Relaxed structures from a DFT study of these cases:
- W on In's site near the interface of amorphous Al2O3 on amorphous In3GaZn2O8
- W on In's site with added H near the interface of amorphous Al2O3 on amorphous In3GaZn2O8

They can include metastable forms and reference structures, such as a clean host or a free molecule. Learned potentials proposed many of the starting structures, and made any amorphous part.

A periodic cell (Al52Ga10HIn29O158WZn20, charge +1, net moment 1 μB), relaxed in r2SCAN:
271
Lattice="11 0 0 0 11 0 0 0 26.1985" pbc="T T T"
O 7.535 9.478 0.238
O 0.325 10.069 0.206
In 8.221 3.529 0.405
In 2.553 3.738 0.649
O 5.525 7.161 0.602
Zn 6.937 0.247 0.796
Zn 3.59 0.334 0.765
O 9.226 5.186 0.997
Ga 5.721 5.276 1.038
O 5.973 3.194 1.143
In 3.453 7.454 1.101
In 9.394 9.11 1.068
O 1.304 7.735 1.155
O 3.847 5.215 1.421
In 0.094 6.019 1.42
Zn 0.043 2.406 1.631
O 9.172 2.237 1.695
O 3.268 9.67 1.732
O 3.291 2.025 1.915
Zn 1.33 9.716 1.962
O 1.037 3.962 2.276
O 5.857 0.115 2.418
O 9.457 7.493 2.396
O 0.861 0.778 2.572
O 8.864 10.517 2.569
O 6.529 5.631 2.74
Zn 8.464 5.735 2.704
In 5.329 2.122 2.786
O 3.939 7.259 3.165
Zn 4.11 5.183 3.42
Ga 10.323 0.082 3.534
Ga 2.34 1.524 3.475
Zn 8.869 2.739 3.515
O 0.575 6.495 3.615
In 4.283 9.451 3.561
O 0.257 9.434 3.653
O 7.161 1.977 3.931
O 9.443 4.511 4.009
Ga 10.215 7.734 4.101
In 7.271 10.704 4.12
O 4.697 3.518 4.22
O 6.152 8.933 4.22
O 3.561 0.362 4.28
In 0.645 4.419 4.329
Zn 2.312 7.112 4.288
In 6.409 6.887 4.542
O 10.051 1.529 4.596
O 2.645 5.277 4.837
O 1.78 2.554 4.905
O 8.548 7.128 4.991
O 2.937 8.709 5.221
Zn 1.178 9.493 5.41
O 8.884 10.185 5.533
In 6.321 2.88 5.618
O 6.855 4.993 5.677
O 10.857 8.084 5.904
Zn 4.343 0.47 6.041
O 6.386 0.502 5.99
In 8.957 5.02 6.047
In 3.177 3.847 6.162
O 5.157 6.91 6.242
O 0.092 4.827 6.335
In 9.146 1.071 6.447
Zn 1.201 1.55 6.534
O 4.541 2.334 6.635
O 8.137 2.982 6.766
In 8.89 8.419 6.777
O 1.24 10.624 6.931
Zn 0.383 6.558 7.077
In 3.872 8.216 7.093
Zn 5.876 5.481 7.303
O 10.631 1.919 7.537
O 4.355 10.249 7.614
O 2.138 2.833 7.748
O 9.349 6.462 7.665
O 1.768 7.747 7.909
O 7.204 8.766 7.926
In 6.455 10.778 8
O 4.212 4.671 8.069
Ga 0.931 9.458 8.292
O 8.357 0.594 8.38
In 4.013 2.526 8.71
In 7.776 2.795 8.838
O 10.185 9.186 8.925
O 5.96 1.716 9.005
In 0.4 3.049 9.044
O 6.83 4.94 8.994
O 4.425 7.902 9.194
Zn 8.687 5.674 9.28
O 9.463 3.905 9.702
Zn 2.231 7.44 9.814
In 6.605 8.03 9.758
In 3.967 10.02 9.806
O 1.847 9.618 9.925
O 3.325 1.004 9.96
In 4.835 5.284 10.006
In 9.346 0.082 10.113
O 6.109 10.053 10.214
O 10.89 1.403 10.409
O 1.778 3.796 10.425
Ga 10.165 8.112 10.522
Zn 1.558 0.515 10.625
O 8.53 7.188 10.598
O 0.493 6.886 10.68
O 4.609 3.322 10.778
O 7.978 1.702 10.893
Zn 5.968 1.851 11.015
O 3.166 6.254 11.032
O 6.014 6.613 11.313
Ga 2.972 2.902 11.604
O 9.917 9.63 11.599
In 9.233 3.064 11.72
In 1.326 5.312 11.879
O 4.013 9.411 12.038
Zn 5.863 10.28 12.186
O 2.208 1.364 12.309
Zn 7.804 6.334 12.261
In 4.377 7.318 12.358
O 10.914 3.658 12.589
O 5.491 1.052 12.718
O 8.002 4.502 12.728
O 2.833 4.175 12.939
O 7.25 9.133 12.859
Ga 10.354 9.928 13.379
O 10.254 0.836 13.451
Ga 0.991 1.529 13.633
In 2.651 9.533 13.65
H 5.836 7.649 13.762
O 0.645 8.622 13.767
O 0.594 5.782 13.868
O 3.266 7.5 14.011
O 5.666 3.672 14.211
O 8.235 7.118 14.201
Ga 5.943 1.85 14.269
Al 10.924 4.215 14.257
Al 7.493 4.048 14.378
O 7.778 2.25 14.468
Zn 3.877 4.333 14.456
O 1.541 0.013 14.572
W 7.073 8.534 14.557
O 0.914 2.878 14.84
Al 0.683 7.195 14.863
O 9.25 9.843 14.878
O 6.372 10.194 15.033
O 9.427 4.408 15.181
In 9.213 1.039 15.382
O 7.155 5.339 15.584
O 3.137 9.36 15.745
O 4.033 5.771 15.893
Al 8.839 6.043 15.861
O 10.207 7.255 15.878
Al 3.56 7.595 15.859
O 5.707 7.678 15.912
O 5.297 1.5 16.023
O 1.863 6.845 16.12
O 3.021 3.517 16.294
Al 9.751 8.911 16.332
Al 1.893 10.507 16.291
Al 5.693 5.793 16.49
O 8.008 8.424 16.546
Al 6.178 0.053 16.586
Al 1.234 2.633 16.621
Al 2.323 5.189 16.687
O 10.404 2.071 16.79
O 7.893 0.359 16.914
O 2.08 1.125 16.901
O 0.281 9.74 16.884
Al 4.518 2.828 17.019
O 0.634 4.355 16.971
Al 9.777 3.713 17.282
O 5.625 4.164 17.384
O 8.881 5.283 17.545
Al 6.524 8.239 17.536
O 5.465 9.765 17.508
O 8.041 2.941 17.738
O 3.798 7.698 17.836
O 6.549 6.427 17.998
Al 7.266 4.501 18.078
O 2.565 10.226 18.206
Al 7.922 1.33 18.396
O 2.506 5.307 18.435
Al 4.027 9.338 18.385
O 4.144 1.986 18.487
Al 0.796 9.646 18.647
Al 2.496 1.111 18.747
O 1.414 2.617 18.731
Al 2.65 6.951 18.969
O 6.425 0.663 19.091
O 10.195 3.558 19.123
Al 1.071 4.403 19.111
O 1.29 8.03 19.142
O 10.107 9.143 19.235
O 6.847 8.549 19.27
O 9.301 0.957 19.418
O 0.777 0.258 19.499
Al 10.854 1.908 19.488
O 0.035 5.805 19.457
Al 7.191 6.81 19.732
O 7.482 4.774 19.851
Al 9.414 5.078 19.92
Al 10.627 7.482 19.912
Al 5.031 1.56 19.99
O 8.903 6.848 20.052
O 4.49 9.344 20.147
Al 6.34 9.989 20.296
Al 9.433 10.394 20.26
O 3.282 0.885 20.441
O 3.388 6.798 20.555
O 1.808 4.326 20.893
O 5.89 6.403 20.881
O 5.892 2.842 20.968
O 7.927 10.262 21.065
O 0.423 1.942 21.223
O 5.535 0.373 21.348
Al 6.1 4.644 21.317
Al 4.791 7.771 21.323
Al 0.937 0.229 21.437
O 2.022 9.826 21.515
Al 3.744 10.468 21.496
O 9.813 4.656 21.604
O 0.107 7.473 21.623
Al 2.906 5.51 21.652
O 10.39 10.438 21.711
O 6.142 8.804 21.954
Al 1.33 3.117 22.09
O 4.326 4.584 22.197
Al 6.488 1.677 22.314
Al 1.654 8.182 22.389
Al 0.063 5.785 22.51
O 3.584 8.315 22.584
O 8.146 2.308 22.686
Al 7.517 9.602 22.656
O 7.148 4.868 22.818
O 1.841 6.327 22.796
O 2.723 2.441 23.005
Al 8.794 4.128 22.962
O 0.593 4.069 23.33
O 3.944 10.933 23.286
O 0.986 0.45 23.397
Al 10.419 10.029 23.413
O 6.962 0.098 23.542
Al 4.109 3.414 23.513
O 8.944 8.928 23.459
O 5.549 2.396 23.679
O 9.753 5.903 23.74
Al 2.614 0.881 23.869
O 0.71 8.839 23.857
O 4.955 6.449 24.036
Al 6.503 5.773 24.221
Al 4.09 7.913 24.214
Al 8.553 1.565 24.268
Al 9.193 7.399 24.406
Al 5.366 10.806 24.351
O 9.81 0.343 24.559
O 9.316 3.371 24.596
O 7.497 7.132 24.827
O 5.33 9.103 24.818
Al 0.047 3.851 24.971
O 3.975 3.393 25.297
O 2.763 8.036 25.343
Al 0.501 0.606 25.367
O 2.318 0.61 25.544
O 7.432 1.794 25.639
Al 5.654 2.588 25.583
O 6.548 4.615 25.563
Al 0.973 8.412 25.62
O 5.155 0.769 25.829
O 10.22 7.772 25.782
Al 6.5 8.222 25.826
O 0.434 2.331 25.862
O 0.998 4.954 25.968

A periodic cell (Al52Ga10HIn29O158WZn20, charge +2), relaxed in r2SCAN:
271
Lattice="11 0 0 0 11 0 0 0 26.1985" pbc="T T T"
O 7.537 9.486 0.245
O 0.327 10.079 0.21
In 8.238 3.53 0.394
In 2.561 3.751 0.642
O 5.54 7.171 0.614
Zn 6.922 0.248 0.787
Zn 3.589 0.345 0.757
O 9.236 5.186 1.005
Ga 5.732 5.284 1.036
O 5.983 3.205 1.147
In 3.467 7.464 1.096
In 9.398 9.122 1.062
O 1.317 7.747 1.159
O 3.857 5.223 1.425
In 0.097 6.038 1.404
Zn 0.054 2.427 1.62
O 9.185 2.242 1.698
O 3.275 9.683 1.733
O 3.303 2.035 1.919
Zn 1.338 9.723 1.955
O 1.051 3.976 2.278
O 5.861 0.119 2.432
O 9.463 7.505 2.397
O 0.872 0.795 2.568
O 8.872 10.519 2.58
O 6.537 5.638 2.748
Zn 8.472 5.742 2.7
In 5.339 2.132 2.782
O 3.957 7.272 3.167
Zn 4.114 5.187 3.415
Ga 10.338 0.104 3.514
Ga 2.349 1.536 3.472
Zn 8.879 2.747 3.511
O 0.583 6.513 3.619
In 4.298 9.468 3.55
O 0.266 9.452 3.655
O 7.171 1.984 3.935
O 9.453 4.518 4.012
Ga 10.223 7.753 4.096
In 7.283 10.712 4.12
O 4.701 3.523 4.226
O 6.156 8.95 4.244
O 3.555 0.366 4.291
In 0.654 4.438 4.321
Zn 2.324 7.125 4.271
In 6.415 6.899 4.528
O 10.055 1.53 4.601
O 2.656 5.291 4.841
O 1.782 2.565 4.903
O 8.555 7.14 4.992
O 2.946 8.716 5.223
Zn 1.192 9.51 5.402
In 6.329 2.888 5.616
O 8.873 10.192 5.556
O 6.867 4.998 5.67
O 10.862 8.106 5.908
Zn 4.355 0.476 6.038
O 6.397 0.518 6
In 8.966 5.035 6.04
In 3.184 3.842 6.145
O 5.179 6.918 6.236
O 0.101 4.84 6.332
In 9.148 1.08 6.447
Zn 1.192 1.569 6.527
O 4.549 2.34 6.638
O 8.138 2.992 6.773
In 8.892 8.424 6.773
O 1.243 10.642 6.926
Zn 0.396 6.574 7.056
In 3.889 8.218 7.076
Zn 5.883 5.48 7.287
O 10.626 1.948 7.533
O 4.372 10.245 7.607
O 2.143 2.841 7.746
O 9.356 6.473 7.664
O 1.782 7.761 7.9
O 7.222 8.776 7.942
In 6.466 10.787 8
O 4.215 4.685 8.056
Ga 0.94 9.471 8.278
O 8.368 0.598 8.386
In 4.019 2.538 8.705
In 7.793 2.801 8.839
O 10.198 9.204 8.919
O 5.976 1.739 9.001
In 0.408 3.061 9.044
O 6.825 4.974 8.99
O 4.46 7.889 9.171
Zn 8.691 5.684 9.273
O 9.46 3.915 9.7
Zn 2.21 7.458 9.807
In 6.614 8.046 9.764
In 3.981 10.005 9.792
O 3.364 0.989 9.937
O 1.862 9.62 9.911
In 4.821 5.314 9.983
In 9.371 0.108 10.11
O 6.11 10.063 10.209
O 10.931 1.399 10.385
O 1.777 3.832 10.415
Ga 10.156 8.133 10.511
Zn 1.603 0.536 10.609
O 8.52 7.208 10.581
O 0.475 6.902 10.665
O 4.603 3.348 10.755
O 7.992 1.718 10.883
Zn 5.962 1.862 11.001
O 3.159 6.284 11.012
O 6.005 6.632 11.29
Ga 2.974 2.957 11.609
O 9.896 9.646 11.587
In 9.212 3.091 11.736
In 1.314 5.343 11.874
O 4.008 9.409 12.021
Zn 5.846 10.298 12.191
O 2.226 1.408 12.29
Zn 7.799 6.373 12.262
In 4.378 7.318 12.359
O 10.906 3.697 12.566
O 5.49 1.075 12.697
O 7.96 4.527 12.684
O 7.202 9.111 12.833
O 2.848 4.237 12.926
O 10.26 0.856 13.419
Ga 10.355 9.948 13.368
Ga 0.999 1.538 13.613
In 2.652 9.533 13.642
O 0.642 8.634 13.738
H 5.838 7.588 13.757
O 0.597 5.802 13.855
O 3.265 7.506 14.001
O 5.664 3.695 14.195
Al 10.925 4.235 14.246
O 8.248 7.15 14.159
Ga 5.944 1.877 14.25
O 7.782 2.273 14.424
Al 7.498 4.079 14.356
O 1.546 0.022 14.547
Zn 3.875 4.35 14.465
W 7.049 8.524 14.546
O 0.919 2.892 14.809
Al 0.676 7.214 14.853
O 9.253 9.872 14.862
O 6.366 10.2 14.997
O 9.398 4.439 15.107
In 9.205 1.061 15.361
O 7.147 5.378 15.55
O 3.134 9.371 15.726
Al 8.84 6.05 15.841
O 4.032 5.79 15.893
O 10.197 7.274 15.86
Al 3.554 7.607 15.86
O 5.7 7.7 15.897
O 5.296 1.513 15.996
O 1.857 6.862 16.107
O 3.021 3.534 16.279
Al 9.745 8.931 16.315
Al 1.894 10.521 16.279
Al 5.694 5.802 16.483
O 7.996 8.44 16.515
Al 6.172 0.06 16.553
Al 1.23 2.648 16.597
Al 2.307 5.204 16.678
O 10.401 2.089 16.759
O 7.883 0.375 16.891
O 2.076 1.142 16.881
O 0.62 4.369 16.927
O 0.281 9.752 16.867
Al 4.52 2.84 17.004
Al 9.782 3.715 17.301
O 5.636 4.171 17.363
O 8.879 5.281 17.512
Al 6.524 8.256 17.528
O 5.465 9.78 17.49
O 8.047 2.945 17.741
O 3.797 7.715 17.826
O 6.552 6.443 17.984
Al 7.27 4.505 18.074
O 2.566 10.24 18.185
Al 7.921 1.329 18.387
O 2.495 5.319 18.424
Al 4.03 9.355 18.379
O 4.149 1.995 18.47
Al 0.796 9.656 18.633
Al 2.498 1.125 18.732
O 1.412 2.632 18.715
Al 2.652 6.963 18.963
O 6.429 0.667 19.093
O 10.199 3.567 19.126
Al 1.083 4.412 19.134
O 1.293 8.042 19.133
O 10.109 9.152 19.222
O 6.852 8.564 19.259
O 9.307 0.96 19.402
O 0.786 0.268 19.49
Al 10.859 1.913 19.488
O 0.037 5.811 19.458
Al 7.195 6.824 19.724
O 7.489 4.788 19.842
Al 9.417 5.089 19.932
Al 10.632 7.493 19.907
Al 5.034 1.573 19.98
O 8.907 6.858 20.043
O 4.495 9.359 20.14
Al 6.346 10.005 20.292
Al 9.438 10.401 20.253
O 3.289 0.899 20.427
O 3.393 6.805 20.546
O 1.822 4.331 20.892
O 5.895 6.416 20.875
O 5.894 2.858 20.96
O 7.933 10.274 21.063
O 0.434 1.95 21.218
O 5.537 0.388 21.347
Al 6.102 4.658 21.316
Al 4.795 7.785 21.314
Al 0.944 0.235 21.43
O 2.035 9.839 21.515
Al 3.753 10.488 21.489
O 9.817 4.665 21.609
O 0.114 7.484 21.619
Al 2.914 5.523 21.652
O 10.398 10.444 21.703
O 6.144 8.819 21.949
Al 1.34 3.122 22.091
O 4.333 4.599 22.201
Al 6.488 1.694 22.305
Al 1.661 8.192 22.386
Al 0.069 5.795 22.513
O 3.59 8.312 22.581
O 8.148 2.315 22.681
Al 7.524 9.61 22.652
O 7.153 4.877 22.816
O 1.845 6.336 22.794
O 2.733 2.446 23.005
Al 8.796 4.126 22.962
O 0.603 4.077 23.326
O 3.951 10.939 23.284
O 0.988 0.459 23.395
Al 10.425 10.037 23.406
O 6.976 0.108 23.545
Al 4.115 3.425 23.514
O 8.951 8.934 23.457
O 5.555 2.405 23.68
O 9.768 5.91 23.749
Al 2.618 0.885 23.866
O 0.716 8.848 23.857
O 4.963 6.454 24.059
Al 6.513 5.78 24.223
Al 4.098 7.92 24.211
Al 8.541 1.553 24.259
Al 5.373 10.814 24.347
Al 9.204 7.407 24.406
O 9.812 0.346 24.557
O 9.32 3.375 24.594
O 7.509 7.138 24.831
O 5.338 9.111 24.817
Al 0.051 3.861 24.964
O 3.983 3.402 25.299
O 2.772 8.048 25.345
Al 0.502 0.617 25.361
O 2.319 0.615 25.541
O 7.436 1.799 25.642
Al 5.662 2.598 25.582
O 6.561 4.621 25.566
Al 0.982 8.423 25.617
O 5.162 0.775 25.831
O 10.231 7.777 25.788
Al 6.507 8.227 25.823
O 0.442 2.342 25.859
O 1.003 4.963 25.967

A periodic cell (Al52Ga10HIn29O158WZn20, charge +2), relaxed in r2SCAN:
271
Lattice="11 0 0 0 11 0 0 0 26.1985" pbc="T T T"
O 0.336 10.052 0.228
O 7.536 9.459 0.279
In 8.221 3.529 0.389
O 5.431 7.101 0.399
In 2.538 3.708 0.627
Zn 6.938 0.242 0.795
Zn 3.617 0.314 0.761
O 9.173 5.206 0.985
Ga 5.689 5.257 0.999
O 6.005 3.225 1.12
In 3.431 7.424 1.139
In 9.405 9.114 1.095
O 1.301 7.719 1.187
O 3.825 5.187 1.419
In 0.061 6.014 1.425
Zn 0.041 2.403 1.633
O 9.174 2.244 1.689
O 3.267 9.653 1.739
O 3.288 2.018 1.897
Zn 1.333 9.724 1.977
O 1.02 3.962 2.285
O 5.839 0.122 2.41
O 9.427 7.486 2.409
O 0.854 0.785 2.581
O 8.841 10.534 2.573
O 6.483 5.691 2.693
Zn 8.416 5.739 2.702
In 5.338 2.133 2.756
O 3.955 7.231 3.181
Zn 4.088 5.145 3.42
Ga 10.306 0.102 3.526
Ga 2.334 1.552 3.473
Zn 8.856 2.739 3.509
O 0.544 6.493 3.626
O 0.212 9.436 3.631
In 4.26 9.465 3.574
O 7.152 1.98 3.93
O 9.398 4.521 4.005
Ga 10.169 7.724 4.113
In 7.24 10.714 4.127
O 4.681 3.485 4.193
O 6.123 8.941 4.227
O 3.521 0.366 4.282
In 0.61 4.418 4.329
Zn 2.293 7.093 4.27
O 10.029 1.53 4.613
In 6.353 6.888 4.551
O 2.63 5.269 4.845
O 1.75 2.566 4.907
O 8.49 7.13 5.002
O 2.904 8.701 5.186
Zn 1.142 9.486 5.363
In 6.278 2.872 5.62
O 8.814 10.196 5.559
O 6.791 4.988 5.68
O 10.801 8.098 5.896
Zn 4.261 0.532 6.047
O 6.309 0.536 5.973
In 8.899 5.021 6.045
In 3.096 3.876 6.225
O 0.043 4.824 6.325
O 5.129 6.917 6.271
In 9.098 1.083 6.459
Zn 1.146 1.557 6.522
O 4.49 2.389 6.667
O 8.092 2.982 6.787
In 8.831 8.429 6.798
O 1.252 10.627 6.862
Zn 0.328 6.559 7.064
In 3.815 8.235 7.064
Zn 5.801 5.45 7.325
O 10.602 1.817 7.597
O 4.287 10.284 7.597
O 9.29 6.454 7.659
O 2.068 2.825 7.757
O 1.72 7.752 7.862
O 7.125 8.819 7.938
In 6.365 10.816 7.98
O 4.13 4.704 8.137
Ga 0.88 9.465 8.205
O 8.272 0.589 8.375
In 3.936 2.551 8.761
O 10.112 9.185 8.779
In 7.717 2.786 8.884
O 5.887 1.7 9.018
O 6.763 4.876 8.99
In 0.327 3.002 9.096
O 4.303 7.961 9.141
Zn 8.639 5.581 9.261
O 9.412 3.836 9.722
In 6.479 8.062 9.728
Zn 2.214 7.469 9.795
O 1.734 9.644 9.85
In 3.86 10.023 9.78
O 3.262 1.01 10.007
In 9.266 0.078 10.087
In 4.777 5.262 10.094
Ga 10.076 8.041 10.302
O 5.974 10.041 10.346
O 1.8 3.708 10.397
O 8.438 7.168 10.444
O 10.817 1.355 10.457
O 0.436 6.873 10.555
Zn 1.486 0.476 10.66
O 4.585 3.285 10.825
O 7.917 1.668 10.9
Zn 5.926 1.783 11.042
O 3.118 6.296 11.052
O 5.929 6.694 11.207
O 9.695 9.511 11.46
Ga 2.932 2.82 11.655
In 1.313 5.293 11.792
In 9.233 2.848 11.921
O 3.677 9.343 11.986
Zn 7.703 6.352 12.132
Zn 5.438 10.263 12.272
O 2.14 1.272 12.361
O 10.894 3.789 12.485
In 4.283 7.282 12.555
O 8.026 4.566 12.706
O 5.458 1.064 12.793
O 2.789 4.135 12.925
Ga 9.823 9.098 13.239
O 5.941 8.7 13.34
O 10.05 1.257 13.37
H 5.088 5.983 13.512
O 8.329 7.88 13.534
Ga 0.862 1.488 13.641
O 0.491 8.547 13.639
In 2.4 9.603 13.612
O 0.674 5.763 13.814
O 2.84 7.55 14.094
Al 0.006 4.211 14.184
Zn 4.052 4.711 14.167
Ga 5.949 1.876 14.345
O 5.683 3.717 14.318
Al 7.456 4.134 14.318
O 7.764 2.357 14.467
O 1.321 0.007 14.654
Al 0.884 7.176 14.746
W 7.118 8.816 14.735
O 0.989 2.9 14.798
O 9.164 9.863 14.819
O 6.632 10.49 15.068
In 9.252 1.144 15.322
O 9.601 4.391 15.254
O 7.35 5.609 15.39
O 10.21 7.292 15.685
O 3.116 9.432 15.719
O 5.928 7.81 15.803
O 4.101 5.947 15.918
Al 3.363 7.658 15.932
Al 9.059 5.955 15.957
O 5.331 1.541 16.082
O 1.781 6.822 16.247
O 3.058 3.6 16.326
Al 9.837 8.943 16.283
Al 1.889 10.565 16.327
Al 5.812 5.855 16.377
Al 1.331 2.673 16.56
O 8.107 8.513 16.603
O 10.513 2.064 16.787
Al 2.398 5.213 16.764
Al 6.288 0.289 16.931
O 8.091 0.389 16.922
O 2.167 1.178 16.908
O 0.32 9.719 16.925
Al 4.555 2.915 16.994
O 0.719 4.349 17.085
O 5.77 4.218 17.221
Al 9.9 3.705 17.279
O 5.56 9.785 17.492
O 8.172 3.001 17.622
O 8.974 5.303 17.591
Al 6.618 8.28 17.581
O 3.826 7.763 17.839
O 6.618 6.461 17.926
Al 7.345 4.502 18.045
O 2.598 10.258 18.208
Al 8.106 1.432 18.347
Al 4.092 9.4 18.385
O 4.142 2.147 18.508
O 2.607 5.347 18.516
O 6.429 0.988 18.698
Al 0.862 9.627 18.699
Al 2.564 1.169 18.758
O 1.458 2.609 18.832
O 10.213 3.535 19.144
Al 1.15 4.402 19.116
Al 2.798 6.983 19.091
O 1.393 8.025 19.242
O 6.87 8.49 19.313
O 10.177 9.11 19.276
O 0.786 0.244 19.539
O 9.318 0.964 19.5
Al 10.901 1.904 19.524
O 0.092 5.788 19.483
Al 7.238 6.758 19.726
O 7.524 4.743 19.809
Al 5.113 1.567 19.905
Al 9.479 5.054 19.927
Al 10.684 7.459 19.943
O 8.947 6.814 20.058
O 4.519 9.396 20.122
Al 9.445 10.354 20.267
O 3.395 0.852 20.409
Al 6.297 9.721 20.492
O 3.512 6.756 20.701
O 1.825 4.302 20.93
O 5.998 6.333 20.922
O 5.945 2.833 20.951
O 7.953 10.091 21.058
O 5.763 0.373 21.181
O 0.402 1.921 21.277
Al 6.182 4.584 21.298
Al 3.691 10.369 21.437
Al 0.886 0.21 21.451
O 1.97 9.819 21.507
O 9.848 4.642 21.623
Al 2.917 5.447 21.703
O 0.119 7.446 21.668
Al 4.907 7.452 21.808
O 10.35 10.428 21.757
Al 1.33 3.091 22.108
O 6.162 8.749 22.067
Al 6.561 1.652 22.249
O 4.355 4.536 22.254
Al 1.659 8.166 22.415
Al 0.088 5.767 22.539
O 3.545 8.423 22.635
O 8.194 2.296 22.688
Al 7.594 9.568 22.704
O 7.19 4.83 22.817
O 1.872 6.313 22.834
O 2.712 2.37 22.994
Al 8.839 4.105 22.982
O 4.018 10.953 23.191
O 0.98 0.395 23.422
O 0.623 4.055 23.355
O 7.037 0.081 23.538
Al 4.122 3.298 23.481
O 8.989 8.899 23.53
Al 10.451 10.016 23.454
O 5.568 2.289 23.648
O 5.084 6.702 23.589
Al 2.632 0.798 23.829
O 9.769 5.867 23.774
O 0.73 8.811 23.896
Al 6.498 5.8 24.141
Al 8.564 1.531 24.268
Al 4.087 8.028 24.258
Al 5.408 10.879 24.313
Al 9.212 7.359 24.449
O 9.829 0.332 24.605
O 9.345 3.342 24.622
O 7.489 7.126 24.821
O 5.34 9.175 24.848
Al 0.068 3.831 24.986
O 3.978 3.362 25.263
Al 0.54 0.585 25.378
O 2.772 7.984 25.378
O 2.362 0.522 25.512
O 6.439 4.628 25.47
O 7.438 1.801 25.632
Al 5.668 2.597 25.558
Al 0.977 8.386 25.651
O 5.175 0.783 25.83
O 10.229 7.738 25.83
Al 6.506 8.238 25.818
O 0.521 2.318 25.876
O 0.986 4.953 25.988
